Relaxed point defects in ZrO2 (Pca21)

Each is one defect in a periodic cell, named by the atoms that it adds and removes. Nearby atoms may have rearranged, and its site needn't be the most stable one. Unless it was free, the lattice is the bulk crystal's, which may come from another functional.

V in place of one Zr atom (O128VZr63, atomic moments summing to 0.9 μB), loosely relaxed in r2SCAN:
192
Lattice="0 10.1458 10.1966 0 10.1458 -10.1966 -10.5737 10.1458 0" pbc="T T T"
O -1.159 10.395 -9.027
O -3.858 15.028 -8.916
O -6.504 15.402 -8.908
O -9.133 20.165 -8.918
O -7.228 18.111 -8.368
O -1.951 13.063 -8.318
Zr -0.162 9.025 -7.721
Zr -2.783 11.326 -7.678
Zr -5.455 14.028 -7.639
Zr -8.096 16.407 -7.642
O -1.413 10.34 -6.407
O -4.076 15.03 -6.367
O -6.723 15.397 -6.359
O -9.35 20.103 -6.377
O -0.706 7.966 -5.843
O -3.351 12.326 -5.824
O -5.999 13.024 -5.808
O -0.703 13.026 -5.812
O -8.639 17.4 -5.812
O -3.362 17.41 -5.832
O -6.002 18.095 -5.824
O -8.648 22.492 -5.831
Zr -2.471 8.961 -5.121
Zr -5.118 11.318 -5.101
Zr -7.776 14.025 -5.09
Zr -2.488 14.021 -5.1
Zr -10.426 16.428 -5.108
Zr -5.129 16.399 -5.096
Zr -7.774 19.104 -5.104
Zr -10.409 21.468 -5.107
O -1.208 5.254 -3.805
O -3.862 9.946 -3.823
O -6.506 10.334 -3.808
O -1.222 10.321 -3.837
O -9.163 15.017 -3.805
O -3.862 15.026 -3.817
O -6.51 15.394 -3.814
O -1.216 15.383 -3.812
O -9.155 20.096 -3.82
O -3.867 20.088 -3.821
O -6.513 20.471 -3.815
O -9.149 25.173 -3.808
O -1.937 7.933 -3.292
O -4.583 12.33 -3.271
O -1.94 13.014 -3.272
O -9.868 17.397 -3.269
O -4.588 17.401 -3.273
O -7.233 18.087 -3.276
O -1.923 18.065 -3.324
O -9.874 22.47 -3.272
O -7.235 23.169 -3.272
O -7.242 13.026 -3.242
Zr -0.144 3.883 -2.584
Zr -0.175 8.948 -2.561
Zr -2.813 11.32 -2.556
Zr -8.093 16.399 -2.552
Zr -2.803 16.403 -2.553
Zr -2.799 6.241 -2.528
Zr -5.456 8.95 -2.548
Zr -8.117 11.323 -2.518
Zr -5.454 14.025 -2.547
Zr -0.168 14.025 -2.546
Zr -5.461 19.101 -2.547
Zr -8.102 21.469 -2.548
O -1.583 20.322 -1.391
O -4.083 9.953 -1.267
O -6.74 10.314 -1.261
O -1.437 10.309 -1.279
O -4.08 15.02 -1.262
O -6.716 15.402 -1.264
O -1.439 15.389 -1.263
O -9.38 20.087 -1.265
O -4.152 20.126 -1.265
O -6.756 20.465 -1.261
O -9.366 25.181 -1.26
O -1.424 5.115 -1.248
O -9.368 14.976 -1.247
O -0.734 7.898 -0.755
O -3.346 7.241 -0.717
O -6.001 7.955 -0.716
O -3.355 12.328 -0.723
O -6.007 13.014 -0.721
O -0.717 13.017 -0.721
O -8.647 17.381 -0.724
O -3.369 17.416 -0.746
O -6.017 18.089 -0.723
O -0.726 18.064 -0.725
O -8.65 22.482 -0.723
O -3.341 22.475 -0.718
O -6.006 23.172 -0.729
O -8.654 27.59 -0.748
O -0.641 2.614 -0.607
O -8.623 12.299 -0.624
Zr -5.141 6.259 -0.003
Zr -7.797 8.976 0.015
Zr -2.487 8.95 -0.004
Zr -5.124 11.325 0.005
Zr -7.749 14.047 0.025
Zr -2.489 14.03 0.004
Zr -10.411 16.384 0.01
Zr -5.118 16.405 -0.006
Zr -7.782 19.092 0.002
Zr -2.488 19.127 -0.015
Zr -10.416 21.47 -0.002
Zr -5.152 21.474 0.001
Zr -7.776 24.18 0.002
Zr -10.418 26.552 0.002
Zr -2.521 3.852 0.054
V -10.235 11.48 0.093
O -1.208 5.25 1.29
O -3.856 9.954 1.279
O -6.492 10.337 1.289
O -1.218 10.322 1.267
O -9.139 15.034 1.298
O -3.849 15.043 1.29
O -6.496 15.406 1.287
O -1.213 15.413 1.292
O -9.147 20.104 1.288
O -3.857 20.114 1.276
O -6.505 20.47 1.284
O -9.145 25.181 1.292
O -4.581 7.259 1.825
O -1.932 7.948 1.816
O -9.858 12.343 1.808
O -4.572 12.343 1.823
O -7.21 13.042 1.847
O -1.931 13.028 1.832
O -9.861 17.412 1.811
O -4.567 17.418 1.82
O -7.219 18.098 1.833
O -1.925 18.135 1.836
O -9.867 22.48 1.829
O -4.569 22.494 1.814
O -7.219 23.163 1.824
O -9.847 27.588 1.806
Zr -5.443 8.957 2.549
Zr -0.162 8.961 2.544
Zr -2.804 11.326 2.546
Zr -0.159 3.893 2.572
Zr -2.804 6.26 2.556
Zr -8.071 11.336 2.557
Zr -5.436 14.041 2.561
Zr -0.16 14.034 2.557
Zr -8.091 16.411 2.566
Zr -2.794 16.423 2.554
Zr -5.442 19.108 2.552
Zr -8.092 21.473 2.552
O -1.433 5.257 3.838
O -4.07 9.963 3.826
O -6.71 10.331 3.835
O -1.421 10.333 3.813
O -9.363 15.043 3.846
O -4.066 15.036 3.842
O -6.712 15.408 3.837
O -1.433 15.403 3.841
O -9.354 20.099 3.843
O -4.057 20.101 3.82
O -6.707 20.478 3.833
O -9.367 25.185 3.839
O -0.713 7.947 4.348
O -3.35 12.334 4.38
O -5.998 13.024 4.378
O -0.707 13.027 4.391
O -8.64 17.415 4.385
O -3.355 17.412 4.375
O -5.991 18.102 4.382
O -8.638 22.481 4.372
Zr -2.473 8.959 5.092
Zr -5.128 11.325 5.102
Zr -7.769 14.039 5.103
Zr -2.484 14.029 5.107
Zr -10.423 16.417 5.123
Zr -5.12 16.406 5.109
Zr -7.766 19.113 5.108
Zr -10.412 21.467 5.098
O -1.213 10.332 6.347
O -3.848 15.03 6.394
O -6.502 15.4 6.383
O -9.144 20.095 6.418
O -4.592 12.34 6.915
O -9.872 17.412 6.932
O -4.571 17.393 6.944
O -7.212 18.09 6.916
O -9.857 22.485 6.921
O -1.918 13.022 6.956
Zr -2.815 11.307 7.64
Zr -5.455 14.031 7.648
Zr -8.107 16.409 7.646
Zr -0.187 8.993 7.693
O -4.088 15.025 8.94
O -6.731 15.407 8.934
O -9.459 20.211 9.001

V in place of one Zr atom (O64VZr31, charge +1), loosely relaxed in HSE06:
96
Lattice="10.5737 0 0 5.2868 -10.1458 0 5.2868 0 -10.1966" pbc="T T T"
Zr 16.017 -8.943 -10.17
Zr 13.387 -6.251 -10.162
Zr 10.742 -3.909 -10.189
Zr 16.007 -3.875 -10.193
V 10.883 -8.849 -10.05
Zr 18.59 -6.273 -10.116
Zr 8.091 -1.218 -10.136
O 20.167 -9.879 -9.134
O 14.73 -9.994 -8.906
O 12.024 -5.245 -8.88
O 17.304 -5.229 -8.898
O 9.383 -4.895 -8.9
O 14.662 -4.882 -8.897
O 6.817 -0.148 -8.875
O 12.1 -0.12 -8.892
O 11.299 -7.956 -8.518
O 16.608 -7.885 -8.408
O 13.958 -7.279 -8.381
O 8.668 -7.244 -8.36
O 6.052 -2.833 -8.417
O 11.345 -2.833 -8.444
O 8.701 -2.216 -8.388
O 13.982 -2.145 -8.392
Zr 5.173 -1.142 -7.703
Zr 13.12 -8.969 -7.624
Zr 18.348 -8.899 -7.617
Zr 10.414 -6.214 -7.606
Zr 15.691 -6.243 -7.609
Zr 7.776 -3.867 -7.62
Zr 13.072 -3.84 -7.628
Zr 10.465 -1.193 -7.621
O 9.157 -9.954 -6.447
O 14.444 -9.971 -6.371
O 6.484 -5.228 -6.353
O 9.138 -4.906 -6.363
O 6.51 -0.16 -6.366
O 11.771 -5.209 -6.343
O 14.407 -4.891 -6.347
O 11.792 -0.155 -6.327
O 12.471 -7.904 -5.899
O 9.844 -7.285 -5.858
O 12.488 -2.828 -5.861
O 4.574 -2.179 -5.874
O 9.856 -2.212 -5.867
O 7.198 -7.923 -5.844
O 15.13 -7.284 -5.832
O 7.209 -2.861 -5.847
Zr 10.736 -8.964 -5.101
Zr 16.021 -8.957 -5.065
Zr 8.095 -6.26 -5.081
Zr 13.368 -6.259 -5.078
Zr 5.436 -3.842 -5.096
Zr 8.101 -1.186 -5.094
Zr 13.394 -1.165 -5.1
Zr 10.741 -3.853 -5.05
O 9.358 -9.967 -3.838
O 14.654 -9.975 -3.85
O 6.712 -5.253 -3.807
O 12.028 -5.244 -3.794
O 9.37 -4.924 -3.816
O 14.665 -4.893 -3.809
O 6.714 -0.191 -3.819
O 12.014 -0.188 -3.734
O 6.014 -7.921 -3.291
O 11.283 -7.925 -3.33
O 8.625 -7.29 -3.273
O 13.964 -7.291 -3.276
O 6.014 -2.867 -3.297
O 11.302 -2.876 -3.27
O 8.68 -2.255 -3.35
O 3.368 -2.241 -3.342
Zr 13.024 -8.972 -2.559
Zr 5.142 -6.237 -2.608
Zr 7.771 -3.886 -2.553
Zr 7.725 -8.94 -2.484
Zr 10.404 -6.268 -2.538
Zr 13.051 -3.887 -2.523
Zr 5.083 -1.202 -2.549
Zr 10.366 -1.162 -2.501
O 8.888 -0.051 -1.436
O 9.022 -10.048 -1.266
O 9.115 -4.911 -1.259
O 6.467 -5.313 -1.244
O 11.75 -5.241 -1.242
O 3.838 -5.091 -1.244
O 6.357 -0.158 -1.246
O 6.254 -10.124 -1.12
O 12.523 -7.931 -0.751
O 9.835 -7.304 -0.762
O 7.192 -2.885 -0.774
O 1.9 -2.832 -0.771
O 4.524 -2.297 -0.786
O 9.83 -2.245 -0.754
O 7.228 -7.983 -0.62
O 4.683 -7.675 -0.621
Zr 8.061 -1.212 -0.014

V in place of one Zr atom (O64VZr31, atomic moments summing to 0.9 μB), loosely relaxed in HSE06:
96
Lattice="10.5737 0 0 5.2868 -10.1458 0 5.2868 0 -10.1966" pbc="T T T"
Zr 16.011 -8.955 -10.186
Zr 13.393 -6.239 -10.162
Zr 10.743 -3.893 -10.188
Zr 16.023 -3.881 -10.19
Zr 8.059 -1.18 -10.175
V 10.921 -8.798 -10.102
Zr 18.636 -6.293 -10.133
O 20.005 -9.906 -9.027
O 14.669 -9.97 -8.923
O 12.032 -5.23 -8.891
O 17.315 -5.237 -8.905
O 9.385 -4.892 -8.906
O 14.672 -4.89 -8.9
O 12.028 -0.16 -8.918
O 6.742 -0.106 -8.921
O 11.306 -7.925 -8.404
O 16.601 -7.918 -8.404
O 13.96 -7.267 -8.37
O 6.034 -2.827 -8.416
O 11.313 -2.849 -8.414
O 8.657 -2.193 -8.393
O 13.954 -2.173 -8.387
O 8.644 -7.234 -8.334
Zr 18.372 -8.953 -7.671
Zr 5.129 -1.12 -7.714
Zr 13.076 -8.948 -7.633
Zr 15.708 -6.258 -7.619
Zr 10.417 -6.239 -7.615
Zr 7.773 -3.868 -7.627
Zr 13.065 -3.856 -7.624
Zr 10.427 -1.179 -7.649
O 9.155 -9.956 -6.404
O 14.443 -9.964 -6.383
O 6.487 -5.233 -6.357
O 9.131 -4.898 -6.355
O 14.416 -4.896 -6.352
O 6.506 -0.168 -6.381
O 11.803 -0.177 -6.365
O 11.776 -5.23 -6.344
O 4.568 -2.191 -5.866
O 9.857 -2.21 -5.871
O 7.219 -7.942 -5.847
O 12.498 -7.931 -5.841
O 9.863 -7.274 -5.822
O 15.147 -7.277 -5.823
O 7.211 -2.865 -5.839
O 12.492 -2.854 -5.84
Zr 10.741 -8.967 -5.095
Zr 16.04 -8.967 -5.099
Zr 8.095 -6.271 -5.085
Zr 13.383 -6.258 -5.076
Zr 5.445 -3.854 -5.099
Zr 10.734 -3.866 -5.062
Zr 8.108 -1.183 -5.102
Zr 13.397 -1.18 -5.105
O 14.662 -9.972 -3.857
O 9.359 -9.974 -3.826
O 6.717 -5.257 -3.804
O 12.024 -5.251 -3.799
O 9.373 -4.922 -3.81
O 14.669 -4.902 -3.807
O 6.718 -0.192 -3.826
O 12.014 -0.188 -3.788
O 6.012 -7.936 -3.295
O 11.281 -7.941 -3.301
O 8.627 -7.288 -3.262
O 13.955 -7.283 -3.258
O 6.004 -2.873 -3.29
O 11.296 -2.876 -3.27
O 3.364 -2.234 -3.321
O 8.668 -2.25 -3.348
Zr 13.04 -8.981 -2.552
Zr 5.145 -6.257 -2.58
Zr 7.73 -8.967 -2.515
Zr 10.403 -6.271 -2.536
Zr 7.772 -3.879 -2.549
Zr 13.047 -3.895 -2.527
Zr 5.096 -1.202 -2.544
Zr 10.381 -1.158 -2.505
O 8.955 -0.005 -1.413
O 9.07 -10.011 -1.27
O 3.846 -5.041 -1.251
O 9.121 -4.905 -1.26
O 6.395 -0.16 -1.264
O 6.476 -5.302 -1.243
O 11.764 -5.253 -1.25
O 1.085 -0.07 -1.2
O 1.917 -2.853 -0.762
O 7.194 -2.877 -0.765
O 4.528 -2.261 -0.768
O 12.512 -7.943 -0.739
O 9.84 -7.289 -0.743
O 9.842 -2.245 -0.746
O 7.227 -7.976 -0.637
O 4.649 -7.548 -0.614
Zr 8.089 -1.177 -0.014

V in place of one Zr atom (O64VZr31, charge -1, atomic moments summing to 1.9 μB), loosely relaxed in HSE06:
96
Lattice="10.5737 0 0 5.2868 -10.1458 0 5.2868 0 -10.1966" pbc="T T T"
Zr 16.017 -8.961 -10.195
Zr 13.357 -6.277 -10.188
Zr 18.709 -6.306 -10.18
Zr 10.738 -3.87 -10.185
Zr 16.03 -3.899 -10.186
V 10.811 -8.943 -10.119
O 14.636 -9.968 -8.925
O 19.941 -9.935 -8.948
O 17.307 -5.253 -8.911
O 12.024 -5.233 -8.908
O 9.386 -4.897 -8.903
O 14.661 -4.893 -8.903
O 6.701 -0.172 -8.909
O 11.999 -0.181 -8.921
O 11.312 -7.923 -8.432
O 16.582 -7.946 -8.39
O 13.944 -7.278 -8.389
O 6.01 -2.865 -8.388
O 11.296 -2.864 -8.377
O 8.644 -2.203 -8.389
O 13.941 -2.186 -8.38
O 8.641 -7.252 -8.344
Zr 13.032 -8.956 -7.659
Zr 18.357 -8.969 -7.666
Zr 5.121 -1.151 -7.68
Zr 10.401 -1.182 -7.65
Zr 10.424 -6.273 -7.644
Zr 15.703 -6.261 -7.644
Zr 7.766 -3.889 -7.639
Zr 13.06 -3.875 -7.635
O 9.143 -9.969 -6.377
O 14.422 -9.971 -6.379
O 6.487 -5.247 -6.359
O 11.78 -5.242 -6.362
O 9.132 -4.899 -6.355
O 14.421 -4.898 -6.355
O 6.492 -0.171 -6.366
O 11.789 -0.183 -6.373
O 12.492 -7.93 -5.856
O 7.221 -7.944 -5.849
O 9.867 -7.28 -5.831
O 15.141 -7.284 -5.846
O 7.217 -2.872 -5.83
O 12.504 -2.869 -5.828
O 4.573 -2.205 -5.839
O 9.861 -2.204 -5.846
Zr 10.744 -8.962 -5.081
Zr 16.036 -8.963 -5.109
Zr 8.094 -6.266 -5.086
Zr 13.393 -6.262 -5.085
Zr 5.451 -3.885 -5.077
Zr 10.74 -3.882 -5.083
Zr 8.104 -1.189 -5.093
Zr 13.396 -1.188 -5.092
O 9.376 -9.982 -3.822
O 14.67 -9.972 -3.835
O 6.747 -5.24 -3.807
O 12.021 -5.25 -3.816
O 9.383 -4.906 -3.809
O 14.671 -4.917 -3.796
O 6.738 -0.176 -3.817
O 12.016 -0.179 -3.807
O 6.01 -7.929 -3.33
O 11.294 -7.941 -3.29
O 8.65 -7.287 -3.287
O 13.933 -7.29 -3.289
O 6.01 -2.862 -3.285
O 11.296 -2.869 -3.278
O 3.368 -2.218 -3.292
O 8.661 -2.212 -3.3
Zr 7.726 -8.95 -2.51
Zr 13.07 -8.975 -2.529
Zr 5.123 -6.308 -2.484
Zr 10.406 -6.269 -2.537
Zr 7.772 -3.877 -2.534
Zr 13.051 -3.895 -2.535
Zr 5.118 -1.187 -2.539
Zr 10.419 -1.159 -2.511
O 9.125 -9.972 -1.271
O 14.386 -10.025 -1.314
O 11.776 -5.255 -1.268
O 6.482 -5.231 -1.257
O 9.123 -4.912 -1.26
O 6.471 -0.172 -1.269
O 3.844 -4.915 -1.25
O 1.192 -0.146 -1.235
O 7.178 -7.91 -0.768
O 12.48 -7.95 -0.734
O 4.557 -7.328 -0.721
O 9.841 -7.286 -0.739
O 1.921 -2.868 -0.742
O 7.206 -2.856 -0.737
O 4.551 -2.204 -0.739
O 9.853 -2.229 -0.736
Zr 2.77 -1.166 0
Zr 8.117 -1.161 -0.004

V in place of one Zr atom (O64VZr31, charge -2, atomic moments summing to 2.7 μB), loosely relaxed in HSE06:
96
Lattice="10.5737 0 0 5.2868 -10.1458 0 5.2868 0 -10.1966" pbc="T T T"
Zr 16.035 -3.899 -10.189
V 10.908 -8.874 -10.008
O 14.636 -9.968 -8.934
O 19.898 -9.971 -8.934
O 17.295 -5.257 -8.911
O 12.01 -5.248 -8.911
O 9.367 -4.882 -8.914
O 14.657 -4.891 -8.909
O 6.734 -0.203 -8.874
O 11.981 -0.189 -8.935
O 16.578 -7.954 -8.383
O 13.942 -7.277 -8.396
O 6.003 -2.867 -8.386
O 11.297 -2.872 -8.388
O 8.65 -2.208 -8.386
O 13.94 -2.213 -8.372
O 8.634 -7.245 -8.346
O 11.303 -7.923 -8.17
Zr 18.365 -8.978 -7.691
Zr 15.704 -6.261 -7.652
Zr 7.755 -3.885 -7.651
Zr 10.398 -1.184 -7.669
Zr 5.117 -1.142 -7.69
Zr 13.035 -8.95 -7.634
Zr 10.402 -6.247 -7.617
Zr 13.058 -3.888 -7.638
O 9.15 -9.956 -6.376
O 14.438 -9.977 -6.388
O 6.482 -5.25 -6.362
O 11.779 -5.241 -6.351
O 9.121 -4.888 -6.352
O 14.423 -4.898 -6.362
O 6.496 -0.185 -6.352
O 11.799 -0.188 -6.398
O 7.23 -7.951 -5.853
O 15.151 -7.278 -5.852
O 9.865 -2.205 -5.858
O 12.541 -7.969 -5.758
O 9.87 -7.25 -5.778
O 7.215 -2.874 -5.836
O 12.504 -2.872 -5.828
O 4.572 -2.199 -5.837
Zr 10.748 -8.953 -5.095
Zr 16.041 -8.969 -5.126
Zr 8.087 -6.273 -5.079
Zr 13.399 -6.26 -5.076
Zr 5.447 -3.882 -5.085
Zr 10.738 -3.873 -5.073
Zr 8.104 -1.188 -5.1
Zr 13.396 -1.184 -5.106
O 14.67 -9.966 -3.855
O 12.007 -0.169 -3.854
O 9.372 -9.978 -3.83
O 12.021 -5.25 -3.813
O 6.754 -5.223 -3.819
O 9.385 -4.906 -3.812
O 14.668 -4.911 -3.805
O 6.731 -0.187 -3.813
O 11.273 -7.957 -3.272
O 6.006 -7.93 -3.337
O 8.643 -7.277 -3.274
O 13.926 -7.279 -3.28
O 6 -2.86 -3.289
O 11.289 -2.87 -3.277
O 3.355 -2.206 -3.295
O 8.659 -2.235 -3.34
Zr 7.717 -8.963 -2.521
Zr 13.059 -8.977 -2.539
Zr 5.112 -6.313 -2.475
Zr 10.409 -6.269 -2.544
Zr 7.77 -3.875 -2.545
Zr 13.05 -3.886 -2.538
Zr 5.113 -1.18 -2.546
Zr 10.414 -1.151 -2.51
O 14.288 -10.131 -1.392
O 9.131 -9.95 -1.276
O 11.783 -5.259 -1.275
O 6.486 -5.224 -1.265
O 3.846 -4.869 -1.262
O 9.13 -4.899 -1.271
O 1.262 -0.247 -1.313
O 6.433 -0.164 -1.271
O 7.244 -7.892 -0.786
O 12.498 -7.967 -0.726
O 9.876 -7.253 -0.726
O 4.545 -7.246 -0.746
O 1.933 -2.894 -0.723
O 7.198 -2.857 -0.749
O 4.553 -2.192 -0.741
O 9.858 -2.24 -0.733
Zr 10.721 -8.954 -0.004
Zr 8.08 -6.261 -0.006
Zr 13.431 -6.3 -0.002
Zr 5.44 -3.872 -0.004
Zr 2.763 -1.157 -0.016
Zr 8.101 -1.172 0.001

V in place of one Zr atom (O64VZr31, charge -3, atomic moments summing to 2 μB), relaxed in HSE06:
96
Lattice="10.5737 0 0 5.2868 -10.1458 0 5.2868 0 -10.1966" pbc="T T T"
Zr 16.045 -3.891 -10.193
V 10.914 -8.873 -10.003
O 14.635 -9.966 -8.936
O 19.901 -9.965 -8.947
O 12 -5.267 -8.9
O 17.299 -5.252 -8.899
O 9.363 -4.882 -8.917
O 14.655 -4.893 -8.918
O 6.728 -0.201 -8.869
O 11.984 -0.188 -8.93
O 16.577 -7.949 -8.382
O 13.943 -7.276 -8.399
O 5.999 -2.869 -8.385
O 11.293 -2.872 -8.398
O 8.642 -2.204 -8.394
O 13.938 -2.209 -8.377
O 8.636 -7.25 -8.343
O 11.298 -7.929 -8.17
Zr 18.363 -8.979 -7.686
Zr 15.706 -6.251 -7.652
Zr 10.397 -1.183 -7.669
Zr 5.114 -1.142 -7.691
Zr 13.037 -8.946 -7.636
Zr 10.4 -6.242 -7.617
Zr 7.756 -3.877 -7.639
Zr 13.052 -3.884 -7.647
O 9.159 -9.951 -6.38
O 14.444 -9.969 -6.39
O 9.129 -4.891 -6.354
O 14.422 -4.9 -6.369
O 11.809 -0.205 -6.388
O 6.497 -5.277 -6.345
O 11.784 -5.246 -6.343
O 6.497 -0.181 -6.348
O 7.231 -7.956 -5.854
O 15.15 -7.28 -5.857
O 9.858 -2.213 -5.876
O 12.542 -7.968 -5.759
O 9.871 -7.253 -5.776
O 7.214 -2.874 -5.838
O 12.499 -2.873 -5.839
O 4.567 -2.197 -5.838
Zr 10.748 -8.955 -5.087
Zr 16.047 -8.967 -5.128
Zr 8.088 -6.269 -5.074
Zr 13.397 -6.254 -5.079
Zr 5.455 -3.884 -5.087
Zr 10.74 -3.866 -5.073
Zr 8.102 -1.181 -5.111
Zr 13.395 -1.181 -5.103
O 14.663 -9.96 -3.865
O 9.365 -9.975 -3.832
O 12.012 -5.265 -3.803
O 6.747 -5.233 -3.804
O 9.38 -4.904 -3.816
O 14.663 -4.916 -3.813
O 6.725 -0.198 -3.804
O 12.006 -0.16 -3.85
O 8.656 -2.231 -3.351
O 11.273 -7.959 -3.27
O 6.004 -7.93 -3.337
O 8.643 -7.277 -3.27
O 13.927 -7.28 -3.28
O 5.995 -2.87 -3.291
O 11.283 -2.864 -3.286
O 3.346 -2.194 -3.291
Zr 7.768 -3.866 -2.551
Zr 7.718 -8.962 -2.515
Zr 13.052 -8.974 -2.541
Zr 5.111 -6.309 -2.478
Zr 10.412 -6.259 -2.542
Zr 13.045 -3.886 -2.535
Zr 5.111 -1.184 -2.543
Zr 10.411 -1.143 -2.521
O 14.293 -10.124 -1.392
O 9.141 -9.94 -1.275
O 6.492 -5.227 -1.258
O 3.856 -4.875 -1.264
O 9.135 -4.895 -1.277
O 1.257 -0.251 -1.301
O 6.438 -0.168 -1.258
O 11.803 -5.292 -1.248
O 7.241 -7.894 -0.781
O 7.198 -2.854 -0.755
O 12.503 -7.974 -0.721
O 4.548 -7.255 -0.744
O 9.877 -7.254 -0.729
O 1.931 -2.897 -0.728
O 4.552 -2.196 -0.743
O 9.851 -2.24 -0.748
Zr 10.722 -8.952 -0.004
Zr 8.084 -6.253 -0.009
Zr 13.429 -6.295 -0.001
Zr 5.442 -3.875 -0.002
Zr 2.768 -1.154 -0.016
Zr 8.1 -1.166 -0.005

Cr in place of one Zr atom (CrO64Zr31, charge +2), loosely relaxed in r2SCAN:
96
Lattice="10.5737 0 0 5.2868 -10.1458 0 5.2868 0 -10.1966" pbc="T T T"
Zr 16.017 -8.942 -10.17
Zr 13.394 -6.242 -10.169
Zr 18.562 -6.261 -10.114
Zr 8.12 -1.243 -10.126
Cr 10.909 -8.883 -10.036
O 20.251 -9.875 -9.209
O 14.752 -9.993 -8.899
O 12.005 -5.264 -8.88
O 17.285 -5.23 -8.895
O 9.363 -4.885 -8.903
O 14.642 -4.866 -8.903
O 6.833 -0.149 -8.877
O 12.131 -0.105 -8.874
O 11.307 -7.974 -8.548
O 11.353 -2.828 -8.471
O 16.603 -7.867 -8.408
O 8.693 -7.259 -8.376
O 13.953 -7.267 -8.377
O 6.053 -2.845 -8.408
O 8.71 -2.204 -8.365
O 13.985 -2.118 -8.386
Zr 5.195 -1.165 -7.693
Zr 13.154 -8.971 -7.624
Zr 18.317 -8.861 -7.58
Zr 10.415 -6.196 -7.605
Zr 15.686 -6.223 -7.607
Zr 7.782 -3.865 -7.621
Zr 13.073 -3.832 -7.639
Zr 10.493 -1.191 -7.612
O 9.173 -9.935 -6.487
O 14.459 -9.955 -6.363
O 6.501 -5.231 -6.356
O 9.161 -4.889 -6.368
O 14.416 -4.869 -6.352
O 6.528 -0.165 -6.371
O 11.781 -5.203 -6.344
O 11.796 -0.145 -6.303
O 12.462 -7.898 -5.917
O 9.839 -7.279 -5.864
O 12.485 -2.815 -5.87
O 4.582 -2.152 -5.862
O 9.865 -2.194 -5.855
O 7.192 -7.919 -5.812
O 15.132 -7.265 -5.816
O 7.216 -2.867 -5.839
Zr 10.733 -8.966 -5.115
Zr 8.097 -6.238 -5.092
Zr 13.356 -6.246 -5.092
Zr 5.431 -3.834 -5.106
Zr 8.094 -1.179 -5.102
Zr 13.385 -1.149 -5.105
Zr 16.004 -8.949 -5.046
Zr 10.74 -3.844 -5.049
O 14.633 -9.965 -3.845
O 9.335 -9.942 -3.847
O 6.694 -5.261 -3.819
O 12.017 -5.248 -3.791
O 9.357 -4.916 -3.823
O 14.643 -4.868 -3.818
O 6.692 -0.205 -3.819
O 11.997 -0.2 -3.697
O 8.68 -2.258 -3.353
O 11.274 -7.932 -3.332
O 8.614 -7.27 -3.266
O 13.957 -7.287 -3.283
O 6.005 -2.883 -3.285
O 3.356 -2.226 -3.346
O 5.998 -7.939 -3.244
O 11.292 -2.888 -3.247
Zr 13.019 -8.977 -2.566
Zr 10.414 -6.26 -2.552
Zr 5.136 -6.221 -2.646
Zr 7.774 -3.895 -2.571
Zr 5.079 -1.198 -2.563
Zr 7.744 -8.925 -2.498
Zr 13.057 -3.882 -2.529
Zr 10.335 -1.173 -2.507
O 8.85 -0.08 -1.446
O 9.007 -10.057 -1.266
O 9.13 -4.897 -1.265
O 6.478 -5.364 -1.249
O 11.761 -5.252 -1.24
O 3.853 -5.121 -1.245
O 6.334 -0.177 -1.229
O 6.202 -10.096 -1.07
O 9.835 -7.303 -0.769
O 7.198 -2.925 -0.774
O 1.903 -2.838 -0.761
O 4.522 -2.319 -0.796
O 12.548 -7.943 -0.747
O 9.841 -2.221 -0.726
O 7.252 -8.03 -0.569
O 4.701 -7.775 -0.612
Zr 5.448 -3.934 -0.014
Zr 10.712 -3.879 -0.01
Zr 8.019 -1.238 -0.032
